Relaxed crystal structures

Sr3Ni6Sb4P2 (Immm), relaxed in r2SCAN:
{"group": "Immm", "cell": {"a": 4.193, "b": 10.704, "c": 12.89}, "sites": [["Sr", "2a", 0, 0, 0], ["Sr", "4i", 0, 0, 0.3341], ["Ni", "4h", 0, 0.2127, 0.5], ["Ni", "8l", 0, 0.2706, 0.1336], ["Sb", "8l", 0, 0.3467, 0.3273], ["P", "4g", 0, 0.3896, 0]]}

SrCaCdP2 (Cmc21), relaxed in r2SCAN:
{"group": "Cmc2_1", "cell": {"a": 4.268, "b": 16.771, "c": 6.982}, "sites": [["Sr", "4a", 0, 0.1995, 0], ["Ca", "4a", 0, 0.0305, 0.3232], ["Cd", "4a", 0, 0.4029, 0.1587], ["P", "4a", 0, 0.1724, 0.5507], ["P", "4a", 0, 0.4418, 0.5322]]}

SrCaCdP2 (Cmc21), no spin, relaxed in r2SCAN:
{"group": "Cmc2_1", "cell": {"a": 4.244, "b": 15.852, "c": 7.58}, "sites": [["Ca", "4a", 0, 0.2022, 0], ["Sr", "4a", 0, 0.0442, 0.3554], ["Cd", "4a", 0, 0.4012, 0.2043], ["P", "4a", 0, 0.1846, 0.6215], ["P", "4a", 0, 0.4371, 0.5543]]}

Ag2BeSiTe4 (I-42m), no spin, relaxed in r2SCAN:
{"group": "I-42m", "cell": {"a": 5.871, "c": 13.105}, "sites": [["Be", "2a", 0, 0, 0], ["Si", "2b", 0, 0, 0.5], ["Ag", "4d", 0, 0.5, 0.25], ["Te", "8i", 0.2463, 0.2463, 0.1108]]}

Cu2BeSiTe4 (I-42m), no spin, relaxed in r2SCAN:
{"group": "I-42m", "cell": {"a": 5.813, "c": 11.897}, "sites": [["Be", "2a", 0, 0, 0], ["Si", "2b", 0, 0, 0.5], ["Cu", "4d", 0, 0.5, 0.25], ["Te", "8i", 0.2446, 0.2446, 0.1245]]}
